Relaxed structures from a DFT study of the gas-phase ligand exchange CuI + AlH3 → CuH + AlH2I

They can include metastable forms and fragments. Learned potentials proposed many of the starting structures.

A free molecule (1 Al, 2 H and 1 I atoms, singlet), relaxed in ωB97X-D3(BJ):
4
pbc="F F F"
Al -0.075 0.165 0.163
H 1.001 0.778 1.137
H -1.602 0.55 0.181
I 0.675 -1.493 -1.481

An intermediate (1 Al, 1 Cu, 3 H and 1 I atoms, singlet), relaxed in ωB97X-D3(BJ):
6
pbc="F F F"
Cu 0.073 0.456 -1.742
I 1.332 -1.55 -1.047
Al -0.147 0.001 0.641
H 0.858 0.727 1.619
H -1.398 -0.852 1.088
H -0.718 1.218 -0.56
